Relaxed structures from a DFT study of these cases:
- the reaction Ir* + Hacac(g) → Ir(acac)(g) + 0.5 H2(g) at the added Ir atom (originally bonded to 3 Ir) on Ir(111) with an adatom
- the added Ir atom (originally bonded to 3 Ir) carrying 1 acac on Ir(111) with an adatom
- the etch reaction Ir(s) + Hacac(g) → Ir(acac)(g) + 0.5 H2(g) of bulk Ir (Fm-3m)
- the reaction Ir(acac)* → Ir(acac)(g) at the added Ir atom (originally bonded to 3 Ir) on Ir(111) with an adatom
- the reaction Ir* + Hacac(g) → Ir(acac)* + 0.5 H2(g) at the added Ir atom (originally bonded to 3 Ir) on Ir(111) with an adatom

They can include metastable forms and reference structures, such as a clean host or a free molecule. Learned potentials proposed many of the starting structures, and made any amorphous part.

A slab (C5H7Ir76O2), relaxed in r2SCAN+rVV10 with the first 25 atoms held:
90
Lattice="13.5546 0 0 6.7773 11.7386 0 0 0 25" pbc="T T F"
Ir 1.356 0.783 6
Ir 4.066 0.783 6
Ir 6.777 0.783 6
Ir 9.488 0.783 6
Ir 12.199 0.783 6
Ir 2.711 3.13 6
Ir 5.422 3.13 6
Ir 8.133 3.13 6
Ir 10.844 3.13 6
Ir 13.555 3.13 6
Ir 4.066 5.478 6
Ir 6.777 5.478 6
Ir 9.488 5.478 6
Ir 12.199 5.478 6
Ir 14.91 5.478 6
Ir 5.422 7.826 6
Ir 8.133 7.826 6
Ir 10.844 7.826 6
Ir 13.555 7.826 6
Ir 16.265 7.826 6
Ir 6.777 10.173 6
Ir 9.488 10.173 6
Ir 12.199 10.173 6
Ir 14.91 10.173 6
Ir 17.621 10.173 6
Ir 2.709 1.568 8.147
Ir 8.133 1.571 8.147
Ir 13.556 1.568 8.148
Ir 4.073 3.918 8.148
Ir 12.192 3.918 8.145
Ir 14.909 3.911 8.149
Ir 13.555 6.261 8.15
Ir 16.266 6.261 8.148
Ir 12.195 8.605 8.148
Ir 17.625 8.605 8.148
Ir 8.132 10.947 8.148
Ir 10.843 10.955 8.147
Ir 18.977 10.956 8.146
Ir 5.423 1.567 8.151
Ir 10.843 1.566 8.151
Ir 6.784 3.926 8.165
Ir 9.483 3.927 8.163
Ir 5.434 6.258 8.168
Ir 8.133 6.258 8.155
Ir 10.832 6.257 8.164
Ir 6.779 8.594 8.174
Ir 9.487 8.594 8.174
Ir 14.91 8.609 8.152
Ir 13.555 10.957 8.151
Ir 16.265 10.956 8.152
Ir 2.718 0.016 10.301
Ir 5.423 0 10.301
Ir 10.842 0 10.3
Ir 13.547 0.015 10.301
Ir 1.355 2.349 10.302
Ir 4.057 2.336 10.302
Ir 6.774 2.343 10.305
Ir 9.492 2.346 10.305
Ir 12.207 2.338 10.302
Ir 5.397 4.676 10.311
Ir 10.868 4.678 10.311
Ir 13.562 4.695 10.303
Ir 16.256 4.696 10.303
Ir 12.212 7.039 10.305
Ir 14.909 7.042 10.3
Ir 17.605 7.039 10.305
Ir 8.134 9.421 10.31
Ir 10.85 9.405 10.304
Ir 13.56 9.396 10.301
Ir 16.261 9.395 10.301
Ir 18.97 9.406 10.304
Ir 14.91 11.729 10.301
Ir 8.129 4.583 10.374
Ir 6.7 7.101 10.357
Ir 9.569 7.103 10.358
Ir 8.113 6.342 12.197
O 8.26 7.886 13.525
O 7.944 5.126 13.788
C 8.173 7.871 14.795
C 7.88 5.436 15.038
H 7.586 9.901 14.994
H 9.299 9.613 15.229
C 8.305 9.214 15.442
C 7.98 6.716 15.563
H 6.745 3.758 15.663
H 8.481 3.531 15.755
C 7.681 4.252 15.93
H 8.156 9.169 16.518
H 7.915 6.827 16.636
H 7.66 4.53 16.981

A slab (C5H7Ir76O2), relaxed in r2SCAN+rVV10 with the first 25 atoms held:
90
Lattice="13.5546 0 0 6.7773 11.7386 0 0 0 25" pbc="T T F"
Ir 1.356 0.783 6
Ir 4.066 0.783 6
Ir 6.777 0.783 6
Ir 9.488 0.783 6
Ir 12.199 0.783 6
Ir 2.711 3.13 6
Ir 5.422 3.13 6
Ir 8.133 3.13 6
Ir 10.844 3.13 6
Ir 13.555 3.13 6
Ir 4.066 5.478 6
Ir 6.777 5.478 6
Ir 9.488 5.478 6
Ir 12.199 5.478 6
Ir 14.91 5.478 6
Ir 5.422 7.826 6
Ir 8.133 7.826 6
Ir 10.844 7.826 6
Ir 13.555 7.826 6
Ir 16.265 7.826 6
Ir 6.777 10.173 6
Ir 9.488 10.173 6
Ir 12.199 10.173 6
Ir 14.91 10.173 6
Ir 17.621 10.173 6
Ir 2.708 1.565 8.148
Ir 5.422 1.566 8.146
Ir 8.134 1.571 8.148
Ir 10.844 1.565 8.149
Ir 13.557 1.566 8.15
Ir 4.074 3.917 8.148
Ir 12.191 3.917 8.147
Ir 14.908 3.91 8.147
Ir 16.267 6.26 8.147
Ir 12.194 8.606 8.147
Ir 17.626 8.607 8.148
Ir 8.132 10.948 8.146
Ir 18.976 10.956 8.149
Ir 6.789 3.921 8.174
Ir 9.484 3.924 8.167
Ir 5.435 6.267 8.174
Ir 8.135 6.262 8.155
Ir 10.829 6.259 8.165
Ir 13.553 6.261 8.151
Ir 6.786 8.6 8.166
Ir 9.479 8.597 8.164
Ir 14.909 8.609 8.151
Ir 10.843 10.955 8.151
Ir 13.555 10.955 8.152
Ir 16.265 10.956 8.152
Ir 2.716 0.012 10.302
Ir 5.423 -0.001 10.301
Ir 10.845 0.001 10.3
Ir 13.551 0.007 10.303
Ir 1.355 2.347 10.302
Ir 4.057 2.334 10.301
Ir 6.768 2.335 10.304
Ir 9.499 2.337 10.305
Ir 12.204 2.34 10.303
Ir 5.395 4.681 10.31
Ir 10.872 4.684 10.311
Ir 13.569 4.694 10.302
Ir 16.248 4.694 10.301
Ir 12.204 7.042 10.305
Ir 14.91 7.044 10.301
Ir 17.606 7.042 10.304
Ir 8.136 9.421 10.311
Ir 10.844 9.395 10.305
Ir 13.563 9.396 10.301
Ir 16.259 9.393 10.301
Ir 18.973 9.405 10.305
Ir 14.909 11.732 10.301
Ir 8.121 4.6 10.357
Ir 6.686 7.081 10.359
Ir 9.587 7.099 10.374
Ir 8.071 6.212 12.198
O 6.706 5.48 13.529
O 9.18 6.744 13.786
C 6.756 5.442 14.801
H 5.434 3.801 15.048
C 8.942 6.555 15.039
H 4.671 5.374 15.185
C 5.566 4.808 15.449
C 7.814 5.944 15.568
H 10.957 6.538 15.695
H 10.203 8.121 15.717
C 10.03 7.065 15.93
H 5.663 4.763 16.532
H 7.748 5.852 16.642
H 9.793 6.934 16.982

A slab (C5H7Ir76O2), relaxed in r2SCAN+rVV10 with the first 25 atoms held:
90
Lattice="13.5546 0 0 6.7773 11.7386 0 0 0 25" pbc="T T F"
Ir 1.356 0.783 6
Ir 4.066 0.783 6
Ir 6.777 0.783 6
Ir 9.488 0.783 6
Ir 12.199 0.783 6
Ir 2.711 3.13 6
Ir 5.422 3.13 6
Ir 8.133 3.13 6
Ir 10.844 3.13 6
Ir 13.555 3.13 6
Ir 4.066 5.478 6
Ir 6.777 5.478 6
Ir 9.488 5.478 6
Ir 12.199 5.478 6
Ir 14.91 5.478 6
Ir 5.422 7.826 6
Ir 8.133 7.826 6
Ir 10.844 7.826 6
Ir 13.555 7.826 6
Ir 16.265 7.826 6
Ir 6.777 10.173 6
Ir 9.488 10.173 6
Ir 12.199 10.173 6
Ir 14.91 10.173 6
Ir 17.621 10.173 6
Ir 5.426 1.569 8.149
Ir 13.553 1.57 8.143
Ir 4.071 3.914 8.149
Ir 14.904 3.918 8.134
Ir 14.903 8.604 8.144
Ir 10.845 10.948 8.134
Ir 8.137 10.952 8.143
Ir 18.975 10.955 8.146
Ir 2.716 1.568 8.151
Ir 8.133 1.568 8.152
Ir 10.841 1.568 8.158
Ir 6.785 3.917 8.151
Ir 9.476 3.917 8.154
Ir 12.19 3.921 8.164
Ir 8.13 6.248 8.154
Ir 5.424 6.259 8.153
Ir 10.858 6.269 8.153
Ir 13.535 6.272 8.187
Ir 16.26 6.261 8.152
Ir 6.779 8.605 8.158
Ir 9.491 8.596 8.164
Ir 12.199 8.586 8.187
Ir 17.62 8.607 8.153
Ir 13.552 10.951 8.152
Ir 16.264 10.956 8.153
Ir 2.714 0.008 10.297
Ir 5.423 0.002 10.298
Ir 1.365 2.346 10.297
Ir 4.064 2.346 10.303
Ir 9.485 2.321 10.309
Ir 12.21 2.339 10.298
Ir 6.78 2.356 10.301
Ir 2.713 4.695 10.298
Ir 5.43 4.694 10.301
Ir 10.852 4.687 10.303
Ir 13.563 4.667 10.299
Ir 17.619 7.042 10.304
Ir 6.753 7.054 10.309
Ir 9.486 7.055 10.303
Ir 14.935 7.051 10.306
Ir 8.131 9.405 10.298
Ir 10.824 9.412 10.299
Ir 13.573 9.409 10.306
Ir 16.263 9.39 10.302
Ir 18.976 9.396 10.302
Ir 14.908 11.737 10.304
Ir 17.625 11.736 10.302
Ir 20.328 11.736 10.298
Ir 8.126 4.692 10.447
Ir 12.219 7.054 10.47
Ir 9.528 5.503 12.331
C 12.195 7.04 12.731
H 13.122 7.573 12.936
H 14.361 5.484 13.185
H 11.943 9.692 13.188
C 12.237 5.674 13.264
C 11.035 7.762 13.264
O 11.209 4.963 13.398
O 9.903 7.23 13.398
H 13.5 4.05 13.824
C 13.523 5.138 13.794
C 11.216 9.144 13.792
H 10.266 9.673 13.814
H 13.667 5.521 14.81
H 11.611 9.077 14.812

A molecule (C5H7IrO2), relaxed in r2SCAN+rVV10:
15
C5H7IrO2
Ir -1.448 -0.992 2.131
O -1.667 -1.397 0.311
C -0.871 -0.819 -0.536
C -1.123 -1.212 -1.957
C 0.137 0.089 -0.198
C 0.518 0.575 1.057
C 1.633 1.562 1.206
O -0.033 0.241 2.184
H -2.15 -0.97 -2.236
H -0.442 -0.705 -2.635
H -1.002 -2.291 -2.072
H 0.706 0.476 -1.032
H 2.094 1.786 0.248
H 1.255 2.489 1.644
H 2.391 1.168 1.885

A molecule (C5H7IrO2), relaxed in r2SCAN+rVV10:
15
C5H7IrO2
Ir 2.294 1.514 -0.396
O 0.545 2.14 -0.123
C -0.389 1.255 0.045
C -1.756 1.833 0.255
C -0.193 -0.128 0.037
C 0.979 -0.866 -0.144
C 0.951 -2.364 -0.117
O 2.155 -0.358 -0.346
H -2.176 1.494 1.204
H -2.434 1.513 -0.538
H -1.703 2.918 0.259
H -1.088 -0.719 0.193
H 0.303 -2.751 -0.906
H 0.56 -2.725 0.836
H 1.954 -2.757 -0.26
